Relaxed structures: amorphous Sb33Te34Se33

A learned potential made each cell by melting and quenching, and DFT then relaxed it at 0 K.

A cell of the glass, with its volume free (Sb32Se32Te33), relaxed in r2SCAN+rVV10:
97
Lattice="14.631 0 0 0 14.631 0 0 0 14.631" pbc="T T T"
Se 12.54 5.808 0.32
Se 4.347 5.345 0.709
Te 11.579 12.953 0.717
Sb 3.006 2.626 1.11
Te 8.355 6.853 1.128
Se 4.522 12.529 1.088
Sb 7.129 2.937 1.228
Sb 2.759 9.74 1.229
Sb 10.369 1.003 1.508
Se 1.481 0.362 1.637
Sb 6.946 13.453 1.658
Se 1.34 7.642 1.902
Se 9.418 3.485 2.381
Te 5.296 8.81 2.564
Te 12.826 10.159 2.572
Sb 13.473 13.451 2.701
Te 12.487 5.886 2.839
Sb 3.545 6.426 3.046
Te 5.9 1.116 3.095
Te 12.824 1.656 3.132
Sb 3.259 13.773 3.189
Te 10.214 9.741 3.385
Se 1.809 4.057 3.587
Sb 9.945 6.876 3.553
Se 6.856 11.851 3.815
Te 1.837 11.396 3.893
Se 5.733 4.776 4.041
Se 9.099 0.399 4.505
Te 14.237 8.782 4.637
Sb 3.933 3.111 5.036
Se 12.268 12.877 5.016
Sb 4.559 10.035 5.065
Se 1.548 0.57 5.325
Sb 8.869 12.519 5.283
Sb 11.548 0.701 5.507
Sb 0.939 5.405 5.781
Se 3.205 7.993 5.896
Te 7.205 8.679 6.024
Se 13.708 3.777 6.448
Sb 0.662 13.092 6.417
Sb 5.89 6.154 6.6
Te 12.398 9.73 6.551
Se 8.202 4.754 6.682
Te 11.963 6.975 6.683
Te 5.116 14.277 6.732
Te 6.418 2.235 6.869
Se 3.019 4.447 7.146
Sb 1.498 9.599 7.648
Te 7.268 12.713 7.648
Te 3.094 12.241 7.793
Sb 0.829 2.172 7.869
Se 13.93 0.072 8.335
Te 9.531 0.348 8.426
Te 9.925 10.953 8.463
Te 10.828 2.841 8.56
Te 0.598 6.922 8.678
Se 10.829 6.624 8.874
Sb 7.681 8.614 9.01
Sb 8.403 4.742 9.334
Se 6.189 6.447 9.378
Te 6.238 2.763 9.622
Te 2.988 8.195 9.633
Se 14.563 10.879 9.643
Se 3.049 1.142 9.756
Sb 12.919 8.871 10.017
Se 5.857 10.123 10.043
Se 14.587 3.643 10.071
Sb 11.444 12.665 10.154
Sb 1.511 13.693 10.232
Sb 12.381 2.553 10.957
Sb 8.356 0.733 11.055
Se 6.378 13.685 11.118
Sb 7.804 11.506 11.42
Se 3.386 4.898 11.665
Se 3.342 12.177 11.666
Se 11.529 4.854 11.766
Sb 2.002 2.585 11.932
Sb 1.773 9.949 11.902
Te 14.402 7.404 12.009
Te 9.245 7.965 11.971
Te 11.628 10.459 12.046
Se 10.001 13.513 12.146
Se 0.331 0.047 12.474
Te 7.557 3.898 12.596
Te 6.92 6.541 12.846
Te 4.253 1.238 13.44
Te 3.874 8.61 13.396
Sb 2.288 5.968 13.795
Sb 2.358 13.657 13.871
Se 11.665 2.056 14.123
Sb 10.407 4.31 14.12
Te 7.177 10.815 14.159
Te 13.452 8.57 14.335
Se 8.017 0.936 14.426
Te 0.303 11.06 14.364
Se 0.932 3.571 14.529
Sb 9.491 9.2 14.543

A cell of the glass, with its volume free (Sb34Se34Te35), relaxed in r2SCAN+rVV10:
103
Lattice="14.919 0 0 0 14.919 0 0 0 14.919" pbc="T T T"
Se 4.453 1.298 0.097
Te 14.486 6.033 0.122
Te 9.228 0.264 0.196
Te 12.137 12.615 0.279
Se 3.797 7.588 0.471
Se 1.566 13.806 0.492
Se 5.552 12.634 0.563
Se 0.868 2.405 0.697
Te 8.927 2.998 0.695
Te 11.291 6.229 0.716
Sb 2.74 5.238 0.876
Sb 13.496 3.571 1.331
Sb 7.269 7.863 1.612
Te 2.026 8.994 1.668
Sb 6.002 0.025 1.827
Se 9.003 5.907 1.911
Sb 10.602 10.788 2.127
Te 5.214 4.179 2.181
Te 12.764 8.82 2.422
Te 13.106 0.468 2.554
Se 5.1 10.303 3.241
Te 10.441 0.545 3.28
Te 8.289 12.923 3.298
Se 6.075 6.218 3.421
Se 3.809 14.733 3.356
Se 14.796 4.38 3.603
Se 8.722 8.881 3.582
Te 0.533 11.875 3.552
Se 1.765 7.705 3.838
Sb 0.491 1.948 4.273
Te 7.319 1.586 4.686
Sb 12.6 6.257 4.688
Te 10.824 4.066 4.776
Sb 13.791 9.913 4.815
Sb 7.152 10.682 4.777
Sb 3.256 12.169 4.841
Se 11.854 11.664 5.032
Sb 4.113 8.275 5.059
Sb 13.6 13.54 5.371
Te 2.85 3.186 5.61
Sb 4.467 0.497 5.863
Sb 8.837 5.733 5.865
Se 10.998 8.054 5.977
Te 10.99 0.305 6.07
Sb 8.225 14.073 6.204
Se 5.671 12.938 6.443
Se 2.165 14.088 6.435
Te 6.869 3.695 6.553
Se 2.829 10.051 6.635
Te 13.953 1.91 6.745
Se 3.426 6.318 6.934
Se 6.517 8.604 7.088
Te 13.736 5.509 7.345
Te 9.029 11.535 7.556
Te 14.669 12.227 7.845
Te 0.101 7.932 7.898
Sb 1.542 2.356 7.996
Sb 5.724 6.11 8.067
Sb 4.963 10.341 8.347
Se 9.678 5.321 8.359
Sb 11.53 7.17 8.375
Se 8.075 0.425 8.55
Te 12.507 10.885 8.913
Sb 10.915 13.233 9.002
Se 4.372 0.831 9.07
Te 11.586 2.62 9.491
Sb 2.167 6.61 9.511
Sb 6.199 13.872 9.519
Se 0.847 4.177 9.644
Sb 2.08 14.505 9.558
Se 4.373 4.655 9.878
Se 3.91 8.813 10.225
Te 13.186 0.48 10.333
Te 7.527 10.801 10.288
Se 3.466 12.407 10.335
Te 9.562 8.863 10.764
Te 6.508 3.636 10.885
Te 8.086 6.396 10.903
Sb 1.783 10.547 11.083
Te 9.581 2.034 11.369
Se 12.477 6.056 11.423
Sb 13.868 8.306 11.383
Se 9.961 13.046 11.485
Te 14.461 12.576 12.022
Te 2.218 1.211 12.066
Se 1.169 7.123 12.057
Te 6.426 0.01 12.197
Se 6.121 10.741 12.509
Sb 14.444 4.701 12.557
Sb 11.316 0.11 12.675
Sb 11.617 10.811 13.066
Te 6.516 7.084 13.172
Se 3.38 4.505 13.384
Se 12.542 2.925 13.523
Sb 10.361 4.394 13.525
Se 2.61 10.587 13.513
Sb 3.836 14.114 13.581
Sb 5.965 4.326 13.727
Sb 7.508 12.62 13.671
Sb 0.133 0.487 13.93
Se 13.503 9.087 13.865
Sb 0.309 11.532 14.535
Te 9.39 9.764 14.674

A cell of the glass, with its volume free (Sb32Se32Te33), relaxed in r2SCAN+rVV10:
97
Lattice="14.7484 0 0 0 14.7484 0 0 0 14.7484" pbc="T T T"
Te 12.133 7.409 0.014
Te 6.089 2.573 0.225
Sb 6.868 5.437 0.293
Se 7.099 8.476 0.297
Sb 1.85 0.235 0.493
Sb 2.789 10.668 0.547
Se 13.557 1.833 0.615
Se 3.87 13.401 0.708
Sb 10.391 9.752 0.807
Sb 7.866 13.716 0.881
Te 10.606 14.412 0.997
Te 1.088 8.266 1.06
Se 4.577 6.466 1.548
Te 14.563 13.402 1.719
Sb 3.433 3.846 1.836
Te 10.971 5.554 1.771
Se 4.866 10.252 2.277
Sb 9.147 2 2.416
Te 8.255 11.389 2.491
Se 1.235 11.434 2.586
Te 0.74 4.768 2.67
Se 2.581 1.224 2.842
Te 12.333 10.55 2.815
Te 9.238 7.616 3.246
Se 7.262 4.026 3.44
Sb 0.236 2.105 3.717
Sb 10.466 12.736 3.708
Te 5.772 0.02 3.769
Te 11.318 3.032 3.877
Se 13.334 7.319 3.905
Sb 3.751 11.466 4.231
Te 8.428 0.27 4.592
Sb 11.361 8.705 4.887
Te 2.16 9.23 5.088
Sb 9.143 5.097 5.156
Te 3.302 5.156 5.183
Sb 4.538 7.761 5.623
Te 6.284 10.496 5.629
Sb 13.285 5.416 5.679
Sb 5.772 3.744 5.857
Te 12.636 14.424 5.872
Se 9.825 11.499 6.036
Te 4.863 1.073 6.141
Se 1.104 2.68 6.082
Se 1.702 13.543 6.056
Se 7.329 6.681 6.38
Te 13.628 10.329 6.547
Se 11.201 6.269 6.911
Sb 10.842 1.683 7.081
Se 8.405 3.401 7.234
Se 0.192 6.531 7.424
Sb 11.823 12.302 7.612
Sb 0.428 0.401 7.667
Sb 1.241 11.496 7.65
Te 9.48 9.175 8.207
Te 5.523 11.096 8.185
Sb 3.027 5.185 8.435
Te 9.223 14.566 8.441
Se 4.98 3.446 8.549
Te 4.466 7.639 8.505
Sb 7.311 5.444 8.657
Sb 13.287 7.843 8.934
Te 11.803 3.339 9.163
Se 14.529 12.915 9.263
Te 2.738 1.166 9.36
Te 7.987 11.011 9.557
Se 9.203 7.063 9.699
Sb 0.253 4.281 10.012
Se 0.746 8.88 9.966
Se 6.312 14.094 10.181
Sb 7.306 1.712 10.558
Sb 2.375 11.747 10.911
Se 2.446 5.289 10.997
Se 13.265 6.038 10.997
Sb 9.866 13.739 11.164
Se 12.391 14.336 11.388
Te 11.316 10.44 11.544
Sb 12.039 2.117 11.749
Te 2.298 14.49 11.677
Se 14.67 2.587 12.009
Se 4.715 11.193 11.971
Sb 10.5 7.323 12.296
Se 9.046 1.136 12.43
Te 5.149 2.385 12.382
Sb 14.492 8.692 12.35
Sb 5.267 13.704 12.63
Se 5.622 5.953 12.752
Te 9.143 4.836 12.882
Te 8.481 9.222 12.983
Te 0.561 11.373 13.044
Se 1.584 7.161 13.538
Se 7.626 12.443 13.453
Se 11.838 11.291 13.916
Sb 4.62 7.914 14.097
Se 2.443 3.404 14.232
Te 11.086 3.428 14.493
Sb 14.664 4.022 14.573

A cell of the glass, with its volume free (Sb34Se34Te35), relaxed in r2SCAN+rVV10:
103
Lattice="14.9384 0 0 0 14.9384 0 0 0 14.9384" pbc="T T T"
Te 5.164 4.857 0.158
Te 1.143 4.859 0.437
Sb 11.765 0.785 0.552
Se 10.459 13.479 0.567
Se 2.888 7.967 0.886
Sb 12.7 11.953 0.887
Se 3.752 1.904 1.182
Se 9.545 5.794 1.69
Sb 4.459 14.413 1.698
Te 0.869 11.238 1.822
Te 14.654 6.536 2.109
Sb 10.598 8.253 2.23
Te 13.884 14.57 2.156
Se 10.184 1.946 2.291
Sb 11.494 4.219 2.361
Se 8.046 8.764 2.411
Sb 7.876 11.376 2.481
Sb 6.232 5.402 2.892
Se 6.758 14.582 2.946
Te 5.199 10.759 3.3
Te 0.25 2.6 3.392
Te 3.508 5.652 3.694
Te 11.778 11.07 3.702
Sb 3.241 2.578 3.767
Sb 14.255 9.714 3.784
Te 2.998 14.54 4.171
Te 6.185 2.899 4.376
Sb 11.772 14.415 4.409
Te 0.218 5.096 4.54
Sb 5.623 13.54 5.138
Se 12.488 1.9 5.351
Te 2.57 8.92 5.362
Se 9.328 3.934 5.545
Sb 12.062 6.135 5.495
Se 6.712 6.579 5.618
Te 9.834 7.98 5.689
Te 0.852 11.226 5.655
Te 8.082 11.357 5.765
Sb 5.572 9.813 6.043
Se 9.421 14.774 5.991
Se 13.512 13.25 6.096
Se 13.608 8.125 6.332
Se 2.399 2.891 6.413
Sb 4.92 4.764 6.391
Sb 14.829 0.583 6.562
Te 6.018 0.815 6.951
Sb 10.392 1.986 6.984
Sb 11.569 9.718 7.166
Se 4.472 11.735 7.438
Sb 8.431 5.656 7.458
Te 12.364 4.704 7.909
Se 1.948 14.263 7.983
Te 0.642 5.064 8.146
Te 1.996 8.798 8.132
Se 9.148 11.618 8.119
Sb 3.463 1.445 8.305
Se 6.553 4.105 8.539
Te 3.172 6.344 8.702
Se 13.473 0.894 8.778
Se 6.95 8.147 8.811
Sb 6.708 13.403 9.086
Sb 13.814 6.972 9.268
Se 11.052 8.394 9.352
Se 13.582 11.55 9.377
Sb 4.509 10.199 9.835
Sb 11.615 13.311 9.792
Te 8.799 0.168 10.073
Sb 8.761 9.735 10.054
Sb 0.356 14.731 10.43
Se 4.919 14.878 10.384
Se 0.917 2.32 10.674
Te 9.451 5.023 10.833
Se 0.57 8.692 10.831
Sb 6.713 6.515 11.021
Se 2.675 11.684 10.972
Se 6.571 11.523 11.096
Te 11.474 2.206 11.428
Se 4.245 3.474 11.516
Sb 12.839 10.213 11.506
Te 13.38 5.387 11.599
Se 10.523 11.685 11.594
Sb 6.615 2.486 11.839
Te 4.241 7.894 12.016
Te 12.785 14.675 12.152
Sb 4.336 13.165 12.313
Te 10.617 6.914 12.508
Sb 0.748 6.733 12.6
Te 8.13 8.298 12.831
Sb 8.604 14.434 12.84
Sb 2.272 2.447 12.886
Te 14.288 12.058 13.168
Se 9.761 1.854 13.303
Te 2.011 14.62 13.381
Te 7.453 4.635 13.598
Se 6.386 0.671 13.711
Se 14.277 8.212 14.259
Sb 1.413 9.789 14.418
Te 14.087 3.005 14.555
Sb 5.207 8.07 14.672
Te 10.961 9.674 14.721
Te 4.918 10.967 14.742
Se 12.035 4.478 14.754
Se 7.288 11.796 14.858

A cell of the glass, with its volume free (Sb32Se32Te33), relaxed in r2SCAN+rVV10:
97
Lattice="14.7718 0 0 0 14.7718 0 0 0 14.7718" pbc="T T T"
Se 13.605 7.518 0.064
Sb 12.488 5.236 0.272
Se 11.069 12.434 0.451
Te 9.429 0.216 0.736
Te 5.029 1.359 0.685
Se 1.922 12.655 0.734
Sb 7.941 10.751 0.908
Te 1.037 4.525 1.012
Sb 1.554 1.749 1.216
Te 8.051 2.692 1.253
Se 6.427 8.657 1.287
Se 2.126 7.784 1.504
Te 5.249 5.087 1.612
Sb 6.523 13.979 2.036
Se 10.309 3.528 2.284
Sb 3.555 9.955 2.44
Te 13.778 1.549 2.469
Te 10.589 9.009 2.48
Sb 12.181 11.381 2.681
Sb 5.192 2.718 3.218
Se 4.128 13.903 3.193
Sb 3.201 6.232 3.334
Sb 10.603 0.274 3.395
Sb 14.723 8.432 3.601
Se 8.276 6.389 3.658
Se 1.386 10.575 3.875
Te 7.268 11.503 3.893
Se 2.608 2.82 3.952
Te 14.543 14.141 3.997
Se 10.357 12.54 4.146
Se 4.424 8.344 4.336
Se 8.349 0.886 4.528
Te 12.096 5.832 4.499
Sb 9.652 4.412 4.627
Te 4.614 11.766 4.635
Te 12.884 9.725 5.47
Sb 2.658 0.718 5.568
Se 5.149 5.109 5.624
Te 1.06 6.667 5.619
Sb 6.88 7.15 5.72
Sb 13.832 3.977 5.767
Se 11.986 2.068 5.908
Te 9.251 9.678 6.448
Sb 13.616 0.188 6.636
Se 4.874 1.593 6.735
Te 14.733 11.275 6.867
Se 6.841 13.268 7.035
Sb 8.462 0.492 7.118
Se 0.883 1.755 7.275
Sb 10.769 7.545 7.541
Te 8.459 5.741 7.789
Se 10.586 13.926 7.818
Te 3.101 12.798 7.944
Sb 5.115 3.911 7.987
Te 14.694 7.39 8.196
Te 5.645 9.299 8.404
Te 13.348 4.593 8.602
Se 2.76 4.675 8.695
Te 8.107 10.484 8.847
Se 10.969 3.529 8.907
Te 2.009 9.197 8.913
Sb 5.297 14.301 8.945
Se 13.37 11.524 9.033
Te 6.432 6.805 9.6
Sb 1.247 14.187 9.623
Sb 10.372 0.663 10.065
Te 10.439 8.626 10.102
Te 6.858 1.926 10.285
Se 3.127 0.98 10.515
Se 12.91 0.552 10.754
Sb 3.468 7.643 10.828
Te 13.003 7.593 10.819
Sb 1.952 3.43 10.924
Sb 14.383 10.124 11.048
Se 5.554 12.788 11.134
Sb 10.386 4.665 11.323
Te 7.419 4.393 11.558
Se 1.398 12.555 11.706
Te 9.447 13.323 11.771
Te 1.218 6.381 11.983
Se 12.135 11.13 12.022
Sb 6.978 14.546 12.403
Te 13.377 4.145 12.479
Se 3.928 3.566 12.613
Se 9.993 2.456 12.667
Te 4.042 9.509 12.859
Te 8.374 9.735 12.908
Sb 12.436 1.558 13.132
Sb 2.726 14.065 13.332
Se 0.864 1.153 13.475
Sb 6.321 7.945 13.535
Sb 13.183 12.811 13.667
Sb 3.117 5.579 14.093
Se 10.119 6.23 14.308
Sb 11.171 8.611 14.422
Se 6.066 12.411 14.749
Te 0.193 10.916 14.769

A cell of the glass, with its volume free (Sb34Se34Te35), relaxed in r2SCAN+rVV10:
103
Lattice="15.0291 0 0 0 15.0291 0 0 0 15.0291" pbc="T T T"
Sb 10.045 5.76 0.114
Se 1.456 6.918 0.064
Sb 12.135 2.382 0.233
Se 9.128 9.782 0.243
Se 14.627 3.643 0.374
Sb 14.066 13.938 0.417
Sb 0.917 9.46 0.539
Se 12.578 7.233 0.595
Sb 3.069 13.86 0.918
Te 6.299 -0.001 1.187
Se 12.425 12.004 1.163
Sb 8.404 1.825 1.681
Se 0.867 12.633 1.78
Se 10.995 4.095 1.936
Te 5.654 10.231 2.109
Se 2.357 1.027 2.154
Sb 14.201 4.812 2.592
Te 2.133 5.247 2.555
Te 8.141 6.843 2.623
Sb 4.006 7.759 2.578
Te 12.409 0.898 2.889
Se 2.046 9.38 2.909
Sb 8.666 9.719 2.897
Te 9.025 12.953 3.148
Se 11.279 9.527 3.467
Sb 11.815 12.076 3.71
Sb 4.937 0.841 3.833
Te 4.063 13.023 3.843
Te 5.922 3.838 3.987
Te 14.254 2.454 4.242
Sb 1.577 14.434 4.265
Sb 9.123 4.93 4.511
Se 2.928 4.446 4.95
Se 11.468 6.023 5.052
Te 14.221 10.407 5.128
Te 7.411 0.87 5.37
Te 4.354 7.511 5.423
Te 0.145 7.166 5.625
Te 7.972 13.23 5.733
Te 5.551 10.01 5.781
Te 8.3 9.803 5.972
Te 2.995 1.107 6.139
Se 13.67 14.436 6.097
Se 10.727 2.381 6.156
Se 0.861 4.789 6.246
Se 1.766 12.256 6.308
Sb 12.578 4.154 6.533
Sb 12.04 9.152 6.533
Sb 5.697 4.689 6.688
Se 8.046 5.926 6.755
Se 11.153 11.548 7.12
Sb 3.917 13.528 7.229
Sb 14.333 12.266 7.372
Sb 11.81 0.409 7.765
Te 0.896 8.589 7.907
Se 6.282 2.633 8.314
Te 4.375 10.667 8.531
Se 13.745 1.915 8.601
Sb 9.061 3.808 8.599
Te 8.432 8.74 8.806
Se 11.424 5.223 8.883
Te 13.417 8.752 9.114
Sb 2.164 6.028 9.15
Se 5.059 6.588 9.24
Te 2.725 2.876 9.258
Te 8.472 12.986 9.426
Sb 10.321 10.756 9.553
Se 3.207 14.433 9.578
Se 10.197 1.786 10.062
Se 12.453 13.32 10.09
Se 0.675 11.593 10.238
Sb 12.426 3.31 10.431
Sb 5.264 3.82 10.541
Se 14.824 5.152 10.451
Te 3.105 12.138 10.717
Te 8.073 5.069 11.067
Te 6.647 11.866 11.139
Sb 4.633 8.203 11.268
Se 2.165 7.461 11.361
Sb 14.696 14.003 11.406
Sb 1.073 3.113 11.519
Te 8.499 9.16 11.656
Te 6.001 1.353 11.946
Sb 10.84 14.466 11.868
Te 10.829 7.651 12.021
Sb 8.746 2.777 12.692
Se 12.941 0.729 12.758
Se 14.395 8.84 12.764
Se 10.917 12.056 12.938
Te 3.046 4.423 13.076
Se 11.169 4.193 13.275
Se 14.671 12.379 13.4
Te 2.236 0.172 13.457
Te 6.935 13.256 13.602
Sb 14.298 6.364 13.755
Te 5.45 7.017 13.812
Sb 12.115 9.316 13.965
Te 2.974 10.667 13.973
Sb 4.266 2.035 14.14
Sb 5.689 9.811 14.346
Se 9.893 0.626 14.975
Te 7.473 4.005 15.004
Sb 9.338 12.39 14.968
